Relaxed structures: Fm-3m BaTe(100) on Amm2 BaTiO3(100)

5 cells of BaTe(100) on 8 of BaTiO3(100), with [031] along [010]; the film is strained by +2.4% and +2.1% in the plane and −0.4% along its normal. The learned potential PET-MAD placed the film on the substrate, for up to three pairs of terminations. DFT then relaxed up to 6 Å on each side of the interface, with the rest of the substrate held and the rest of the film rigid, and the same atoms of each slab alone.

The interface (70 Ba, 120 O, 30 Te and 40 Ti atoms), relaxed in r2SCAN+rVV10:
260
Lattice="-8.0057 8.0268 0 -8.0479 -8.0268 0 0 0 51.2" pbc="T T F"
O -9.994 -5.962 6.557
O -5.98 -5.962 6.557
Ba -12.046 -4.016 6.604
Ba -8.033 -4.016 6.604
O -13.997 -1.949 6.557
O -9.983 -1.949 6.557
O -5.97 -1.949 6.557
O -1.956 -1.949 6.557
Ba -16.049 -0.003 6.604
Ba -12.036 -0.003 6.604
Ba -8.022 -0.003 6.604
Ba -4.009 -0.003 6.604
O -9.973 2.065 6.557
O -5.959 2.065 6.557
Ba -12.025 4.011 6.604
Ba -8.012 4.011 6.604
Ti -10.067 -2.04 8.449
Ti -6.053 -2.04 8.449
Ti -14.069 1.973 8.449
Ti -10.056 1.973 8.449
Ti -6.043 1.973 8.449
Ti -2.029 1.973 8.449
Ti -10.045 5.986 8.449
Ti -6.032 5.986 8.449
O -7.977 -5.98 8.463
O -10.003 -3.945 8.463
O -5.99 -3.945 8.463
O -11.98 -1.967 8.463
O -7.966 -1.967 8.463
O -3.953 -1.967 8.463
O -14.006 0.068 8.463
O -9.992 0.068 8.463
O -5.979 0.068 8.463
O -1.966 0.068 8.463
O -11.969 2.046 8.463
O -7.956 2.046 8.463
O -3.942 2.046 8.463
O -9.982 4.082 8.463
O -5.968 4.082 8.463
O -7.945 6.06 8.463
O -9.995 -5.965 10.492
O -5.981 -5.965 10.492
Ba -12.045 -4.01 10.5
Ba -8.031 -4.01 10.5
O -13.998 -1.951 10.492
O -9.984 -1.951 10.492
O -5.971 -1.951 10.492
O -1.958 -1.951 10.492
Ba -16.047 0.003 10.5
Ba -12.034 0.003 10.5
Ba -8.021 0.003 10.5
Ba -4.007 0.003 10.5
O -9.974 2.062 10.492
O -5.96 2.062 10.492
Ba -12.024 4.017 10.5
Ba -8.01 4.017 10.5
Ti -6.077 -6.061 12.462
O -7.961 -5.971 12.462
O -9.995 -3.932 12.462
O -5.982 -3.932 12.462
O -11.964 -1.958 12.462
Ti -10.08 -2.048 12.462
O -7.95 -1.958 12.462
Ti -6.067 -2.048 12.462
O -3.937 -1.958 12.462
Ti -2.053 -2.048 12.462
O -13.998 0.081 12.462
O -9.985 0.081 12.462
O -5.971 0.081 12.462
O -1.958 0.081 12.462
Ti -10.07 1.965 12.462
Ti -6.056 1.965 12.462
Ti -2.043 1.965 12.462
O -11.953 2.055 12.462
O -7.94 2.055 12.462
O -3.927 2.055 12.462
O -9.974 4.095 12.462
O -5.961 4.095 12.462
Ti -6.046 5.979 12.462
O -7.929 6.069 12.462
Ba -8.043 -8.021 14.447
O -9.994 -5.965 14.447
O -5.981 -5.965 14.447
Ba -12.045 -4.008 14.447
Ba -8.032 -4.008 14.447
Ba -4.019 -4.008 14.447
O -13.997 -1.952 14.447
O -9.984 -1.952 14.447
O -5.97 -1.952 14.447
O -1.957 -1.952 14.447
Ba -12.035 0.005 14.447
Ba -8.021 0.005 14.447
Ba -4.008 0.005 14.447
O -9.973 2.062 14.447
O -5.96 2.062 14.447
Ba -8.011 4.019 14.447
Ti -6.077 -6.061 16.433
O -7.961 -5.971 16.433
O -9.995 -3.932 16.433
O -5.982 -3.932 16.433
O -11.964 -1.958 16.433
Ti -10.08 -2.048 16.433
O -7.95 -1.958 16.433
Ti -6.067 -2.048 16.433
O -3.937 -1.958 16.433
Ti -2.053 -2.048 16.433
O -13.998 0.081 16.433
O -9.985 0.081 16.433
O -5.971 0.081 16.433
O -1.958 0.081 16.433
Ti -10.07 1.965 16.433
Ti -6.056 1.965 16.433
Ti -2.043 1.965 16.433
O -11.953 2.055 16.433
O -7.94 2.055 16.433
O -3.927 2.055 16.433
O -9.974 4.095 16.433
O -5.961 4.095 16.433
Ti -6.046 5.979 16.433
O -7.929 6.069 16.433
Ba -8.043 -8.021 18.419
O -9.994 -5.965 18.419
O -5.981 -5.965 18.419
Ba -12.045 -4.008 18.419
Ba -8.032 -4.008 18.419
Ba -4.019 -4.008 18.419
O -13.997 -1.952 18.419
O -9.984 -1.952 18.419
O -5.97 -1.952 18.419
O -1.957 -1.952 18.419
Ba -12.035 0.005 18.419
Ba -8.021 0.005 18.419
Ba -4.008 0.005 18.419
O -9.973 2.062 18.419
O -5.96 2.062 18.419
Ba -8.011 4.019 18.419
Ti -10.118 -2.053 20.349
Ti -6.083 -2.044 20.334
O -7.947 -5.967 20.382
O -9.995 -3.909 20.392
O -5.974 -3.903 20.375
O -11.961 -1.959 20.402
O -7.935 -1.94 20.372
O -3.921 -1.928 20.423
O -13.98 0.102 20.436
O -10.004 0.108 20.406
O -5.976 0.087 20.418
O -1.926 0.079 20.4
Ti -14.088 1.946 20.363
Ti -2.039 1.919 20.358
Ti -10.099 1.978 20.443
Ti -6.083 1.96 20.417
O -3.904 2.035 20.398
O -11.957 2.084 20.422
O -7.923 2.07 20.418
O -9.964 4.116 20.422
O -5.949 4.082 20.414
Ti -10.049 5.982 20.447
O -7.908 6.067 20.445
Ti -6.044 5.933 20.463
O -9.988 -5.97 22.332
Ba -8.037 -4.003 22.326
O -9.94 -1.91 22.325
O -6.005 -5.893 22.363
Ba -3.97 -3.925 22.426
O -13.952 -2.024 22.437
O -6.018 -2 22.368
O -1.957 -1.946 22.441
Ba -3.997 0.03 22.437
Ba -8.094 0.081 22.408
O -9.938 2.1 22.411
O -5.962 2.061 22.437
Ba -4.01 3.922 22.437
Ba -12.076 0.018 22.503
Ba -8.036 4.058 22.544
Ba -15.913 -0.104 22.555
Ti -10.054 -2.149 24.138
Ti -9.951 -6.112 24.171
Ti -6.082 -5.838 24.21
O -9.963 -3.916 24.216
O -11.878 -1.977 24.236
Ti -6.194 -1.957 24.17
O -6.003 0.016 24.184
O -1.835 0.082 24.228
O -11.949 2.197 24.168
O -7.962 -5.893 24.314
O -8.016 -1.871 24.369
Ti -6.167 1.848 24.405
Ti -10.215 1.945 24.444
O -5.937 -3.798 24.505
O -4.005 -1.895 24.498
Ti -2.209 -1.927 24.49
O -10.038 0.142 24.512
O -7.939 2.091 24.472
O -5.891 3.901 24.53
Ti -5.814 5.709 24.538
O -3.692 2.037 24.574
O -9.87 4.3 24.582
O -13.904 0.475 24.653
O -7.544 6.079 24.69
Ba -8.057 4.023 26.784
Ba -14.944 0.517 27.1
Ba -4.859 -2.886 27.184
Ba -9.417 -0.757 27.249
Te -12.964 -2.267 27.287
Te -1.946 -1.069 27.261
Te -6.327 0.877 27.267
Te -11.018 2.227 27.269
Ba -3.423 2.595 27.255
Te -8.202 -4.147 27.37
Te -8.08 3.946 30.643
Ba -8.115 -4.124 30.745
Ba -12.966 -2.464 30.733
Te -4.904 -2.525 30.672
Te -9.682 -0.876 30.695
Ba -1.71 -0.933 30.72
Te -14.54 0.704 30.66
Ba -6.472 0.767 30.718
Ba -11.262 2.307 30.712
Te -3.292 2.332 30.726
Te -8.111 -4.098 34.19
Te -12.923 -2.492 34.19
Ba -4.897 -2.492 34.19
Ba -9.708 -0.887 34.19
Te -1.682 -0.887 34.19
Ba -14.52 0.718 34.19
Te -6.494 0.718 34.19
Te -11.305 2.324 34.19
Ba -3.279 2.324 34.19
Ba -8.09 3.929 34.19
Ba -8.111 -4.098 37.687
Ba -12.923 -2.492 37.687
Te -4.897 -2.492 37.687
Te -9.708 -0.887 37.687
Ba -1.682 -0.887 37.687
Te -14.52 0.718 37.687
Ba -6.494 0.718 37.687
Ba -11.305 2.324 37.687
Te -3.279 2.324 37.687
Te -8.09 3.929 37.687
Te -8.109 -4.094 41.171
Te -12.921 -2.488 41.171
Ba -4.888 -2.489 41.192
Ba -9.7 -0.884 41.192
Te -1.679 -0.883 41.171
Ba -14.512 0.721 41.192
Te -6.491 0.722 41.171
Te -11.303 2.328 41.171
Ba -3.27 2.327 41.192
Ba -8.082 3.932 41.192
Ba -8.104 -4.1 44.569
Ba -12.915 -2.495 44.569
Te -4.89 -2.491 44.649
Te -9.702 -0.886 44.649
Ba -1.674 -0.889 44.569
Te -14.514 0.719 44.649
Ba -6.486 0.716 44.569
Ba -11.297 2.321 44.569
Te -3.272 2.325 44.649
Te -8.084 3.93 44.649

The strained slab of Fm-3m BaTe(100) alone (30 Ba and 30 Te atoms), relaxed in r2SCAN+rVV10:
60
Lattice="-8.0057 8.0268 0 -8.0479 -8.0268 0 0 0 30.72" pbc="T T F"
Te -8.101 -4.086 6.648
Te -12.913 -2.481 6.648
Te -1.672 -0.876 6.647
Te -6.483 0.729 6.649
Te -11.295 2.33 6.647
Ba -4.888 -2.488 6.728
Ba -9.699 -0.879 6.727
Ba -14.508 0.724 6.728
Ba -3.265 2.33 6.728
Ba -8.076 3.936 6.728
Ba -8.104 -4.09 10.108
Ba -12.915 -2.485 10.107
Te -4.889 -2.481 10.128
Te -9.701 -0.876 10.128
Ba -1.674 -0.88 10.106
Te -14.512 0.731 10.128
Ba -6.485 0.725 10.107
Ba -11.296 2.33 10.106
Te -3.271 2.337 10.128
Te -8.083 3.941 10.127
Te -8.108 -4.089 13.614
Te -12.919 -2.484 13.614
Ba -4.893 -2.484 13.614
Ba -9.704 -0.879 13.614
Te -1.678 -0.879 13.614
Ba -14.516 0.727 13.614
Te -6.49 0.727 13.614
Te -11.301 2.332 13.614
Ba -3.275 2.332 13.614
Ba -8.086 3.938 13.614
Ba -8.108 -4.089 17.111
Ba -12.919 -2.484 17.111
Te -4.893 -2.484 17.111
Te -9.704 -0.879 17.111
Ba -1.678 -0.879 17.111
Te -14.516 0.727 17.111
Ba -6.49 0.727 17.111
Ba -11.301 2.332 17.111
Te -3.275 2.332 17.111
Te -8.086 3.938 17.111
Te -8.105 -4.085 20.595
Te -12.917 -2.48 20.595
Ba -4.884 -2.481 20.616
Ba -9.696 -0.876 20.616
Te -1.675 -0.874 20.595
Ba -14.508 0.73 20.616
Te -6.487 0.731 20.595
Te -11.299 2.336 20.595
Ba -3.266 2.335 20.616
Ba -8.078 3.94 20.616
Ba -8.1 -4.092 23.993
Ba -12.912 -2.486 23.993
Ba -1.67 -0.881 23.993
Ba -6.482 0.724 23.993
Ba -11.293 2.33 23.993
Te -4.886 -2.483 24.073
Te -9.698 -0.878 24.073
Te -14.51 0.728 24.073
Te -3.268 2.333 24.073
Te -8.08 3.938 24.073

The interface (70 Ba, 120 O, 30 Te and 40 Ti atoms), relaxed in r2SCAN+rVV10:
260
Lattice="-8.0057 8.0268 0 -8.0479 -8.0268 0 0 0 51.84" pbc="T T F"
O -7.891 -5.929 6.545
O -9.95 -3.867 6.546
O -5.936 -3.867 6.546
O -11.894 -1.916 6.545
O -7.88 -1.916 6.545
O -3.867 -1.916 6.545
O -13.953 0.146 6.546
O -9.939 0.146 6.546
O -5.926 0.146 6.546
O -1.912 0.146 6.546
O -11.883 2.097 6.545
O -7.87 2.098 6.545
O -3.857 2.097 6.545
O -9.929 4.159 6.546
O -5.915 4.159 6.546
O -7.859 6.111 6.545
Ti -6.092 -6.077 6.666
Ti -10.095 -2.063 6.666
Ti -6.081 -2.063 6.666
Ti -2.068 -2.063 6.666
Ti -10.084 1.95 6.666
Ti -6.071 1.95 6.666
Ti -2.057 1.95 6.666
Ti -6.06 5.963 6.666
O -9.987 -5.959 8.545
O -5.973 -5.959 8.545
Ba -12.043 -4.007 8.463
Ba -8.029 -4.007 8.463
O -13.989 -1.945 8.545
O -9.976 -1.945 8.545
O -5.963 -1.945 8.545
O -1.949 -1.945 8.545
Ba -16.045 0.006 8.463
Ba -12.032 0.006 8.463
Ba -8.018 0.006 8.463
Ba -4.005 0.006 8.463
O -9.966 2.068 8.545
O -5.952 2.068 8.545
Ba -12.021 4.019 8.463
Ba -8.008 4.019 8.463
Ti -6.096 -6.079 10.548
O -7.94 -5.962 10.531
O -9.984 -3.913 10.532
O -5.971 -3.913 10.532
Ti -10.099 -2.066 10.548
Ti -6.086 -2.066 10.548
Ti -2.073 -2.066 10.548
O -11.943 -1.949 10.531
O -7.929 -1.949 10.531
O -3.916 -1.949 10.531
O -13.987 0.1 10.532
O -9.974 0.1 10.532
O -5.96 0.1 10.532
O -1.947 0.1 10.532
Ti -10.089 1.947 10.548
Ti -6.075 1.947 10.548
Ti -2.062 1.947 10.548
O -11.932 2.064 10.531
O -7.919 2.064 10.531
O -3.906 2.064 10.531
O -9.963 4.114 10.532
O -5.95 4.114 10.532
Ti -6.065 5.961 10.548
O -7.908 6.078 10.531
Ba -8.043 -8.021 12.512
O -9.994 -5.965 12.512
O -5.981 -5.965 12.512
Ba -12.045 -4.008 12.512
Ba -8.032 -4.008 12.512
Ba -4.019 -4.008 12.512
O -13.997 -1.952 12.512
O -9.984 -1.952 12.512
O -5.97 -1.952 12.512
O -1.957 -1.952 12.512
Ba -12.035 0.005 12.512
Ba -8.021 0.005 12.512
Ba -4.008 0.005 12.512
O -9.973 2.062 12.512
O -5.96 2.062 12.512
Ba -8.011 4.019 12.512
Ti -6.077 -6.061 14.498
O -7.961 -5.971 14.498
O -9.995 -3.932 14.498
O -5.982 -3.932 14.498
O -11.964 -1.958 14.498
Ti -10.08 -2.048 14.498
O -7.95 -1.958 14.498
Ti -6.067 -2.048 14.498
O -3.937 -1.958 14.498
Ti -2.053 -2.048 14.498
O -13.998 0.081 14.498
O -9.985 0.081 14.498
O -5.971 0.081 14.498
O -1.958 0.081 14.498
Ti -10.07 1.965 14.498
Ti -6.056 1.965 14.498
Ti -2.043 1.965 14.498
O -11.953 2.055 14.498
O -7.94 2.055 14.498
O -3.927 2.055 14.498
O -9.974 4.095 14.498
O -5.961 4.095 14.498
Ti -6.046 5.979 14.498
O -7.929 6.069 14.498
Ba -8.043 -8.021 16.484
O -9.994 -5.965 16.484
O -5.981 -5.965 16.484
Ba -12.045 -4.008 16.484
Ba -8.032 -4.008 16.484
Ba -4.019 -4.008 16.484
O -13.997 -1.952 16.484
O -9.984 -1.952 16.484
O -5.97 -1.952 16.484
O -1.957 -1.952 16.484
Ba -12.035 0.005 16.484
Ba -8.021 0.005 16.484
Ba -4.008 0.005 16.484
O -9.973 2.062 16.484
O -5.96 2.062 16.484
Ba -8.011 4.019 16.484
Ti -6.077 -6.061 18.47
O -7.961 -5.971 18.47
O -9.995 -3.932 18.47
O -5.982 -3.932 18.47
O -11.964 -1.958 18.47
Ti -10.08 -2.048 18.47
O -7.95 -1.958 18.47
Ti -6.067 -2.048 18.47
O -3.937 -1.958 18.47
Ti -2.053 -2.048 18.47
O -13.998 0.081 18.47
O -9.985 0.081 18.47
O -5.971 0.081 18.47
O -1.958 0.081 18.47
Ti -10.07 1.965 18.47
Ti -6.056 1.965 18.47
Ti -2.043 1.965 18.47
O -11.953 2.055 18.47
O -7.94 2.055 18.47
O -3.927 2.055 18.47
O -9.974 4.095 18.47
O -5.961 4.095 18.47
Ti -6.046 5.979 18.47
O -7.929 6.069 18.47
Ba -8.054 -8.016 20.433
O -9.992 -5.965 20.427
Ba -12.03 -4.002 20.428
Ba -8.064 -4.027 20.45
O -1.992 -1.961 20.448
O -13.997 -1.941 20.417
O -9.953 -1.944 20.442
Ba -12.039 0.02 20.433
Ba -8.043 0.045 20.445
Ba -3.957 0.035 20.444
O -5.951 2.027 20.438
O -9.978 2.059 20.43
Ba -11.995 3.979 20.448
Ba -8.01 4.005 20.428
O -5.992 -5.935 20.456
O -5.973 -1.968 20.503
Ti -6.011 -2.012 22.336
O -11.979 -1.944 22.442
O -14.034 0.08 22.445
O -9.987 0.07 22.434
O -3.928 2.063 22.429
O -9.981 4.053 22.448
O -5.962 4.074 22.42
O -7.972 6.046 22.422
Ti -6.054 5.988 22.443
Ti -6.103 -6.055 22.522
O -7.996 -5.963 22.46
O -9.997 -3.904 22.486
Ti -10.077 -1.98 22.503
O -3.988 -1.973 22.547
O -5.936 0.016 22.541
O -1.963 0.061 22.5
O -11.988 2.037 22.506
Ti -10.068 1.966 22.522
O -7.916 2.035 22.479
Ti -5.989 1.979 22.491
Ti -2.019 1.991 22.525
Ti -10.031 5.948 22.508
O -5.982 -3.897 22.566
O -7.892 -1.934 22.559
Ba -12.031 -3.923 24.312
O -14.028 -1.954 24.282
O -5.86 2.111 24.345
Ba -7.944 3.948 24.32
O -6.085 -6.027 24.425
O -10.02 -5.932 24.375
Ba -8.042 -3.937 24.401
O -10.03 -1.847 24.381
Ba -12.122 0.007 24.358
Ba -7.958 0.027 24.4
Ba -3.964 -0.001 24.416
O -9.951 2.032 24.37
Ba -12.037 3.996 24.421
O -9.907 5.971 24.378
Ba -8.051 7.963 24.358
O -5.903 -1.929 25.104
Ba -5.764 -1.873 27.51
Te -13.655 -1.839 27.795
Te -2.366 -0.163 27.848
Ba -7.157 -6.573 27.937
Te -8.958 -3.522 27.917
Te -7.34 1.457 27.851
Te -11.996 2.921 27.911
Ba -10.411 -0.296 27.99
Ba -4.08 2.888 28.045
Ba -8.939 4.679 28.036
Ba -13.675 -1.825 31.348
Te -5.655 -1.83 31.343
Ba -2.473 -0.237 31.349
Ba -7.251 1.332 31.35
Te -7.261 -6.659 31.359
Ba -8.822 -3.436 31.373
Te -10.47 -0.237 31.378
Ba -12.081 3.02 31.371
Te -4.047 2.983 31.396
Te -8.841 4.598 31.392
Ba -7.271 -6.651 34.858
Te -8.868 -3.44 34.858
Te -13.68 -1.835 34.858
Ba -5.653 -1.835 34.858
Ba -10.465 -0.229 34.858
Te -2.438 -0.229 34.858
Te -7.25 1.376 34.858
Te -12.062 2.982 34.858
Ba -4.035 2.982 34.858
Ba -8.847 4.587 34.858
Te -7.271 -6.651 38.355
Ba -8.868 -3.44 38.355
Ba -13.68 -1.835 38.355
Te -5.653 -1.835 38.355
Te -10.465 -0.229 38.355
Ba -2.438 -0.229 38.355
Ba -7.25 1.376 38.355
Ba -12.062 2.982 38.355
Te -4.035 2.982 38.355
Te -8.847 4.587 38.355
Te -8.865 -3.436 41.839
Te -13.677 -1.83 41.839
Te -2.435 -0.225 41.839
Te -7.247 1.38 41.839
Te -12.059 2.986 41.839
Ba -7.262 -6.648 41.86
Ba -5.644 -1.832 41.86
Ba -10.456 -0.226 41.86
Ba -4.026 2.985 41.86
Ba -8.838 4.59 41.86
Ba -8.86 -3.442 45.237
Ba -13.672 -1.837 45.237
Ba -2.43 -0.232 45.237
Ba -7.242 1.374 45.237
Ba -12.054 2.979 45.237
Te -7.264 -6.65 45.317
Te -5.646 -1.834 45.317
Te -10.458 -0.228 45.317
Te -4.028 2.982 45.317
Te -8.84 4.588 45.317
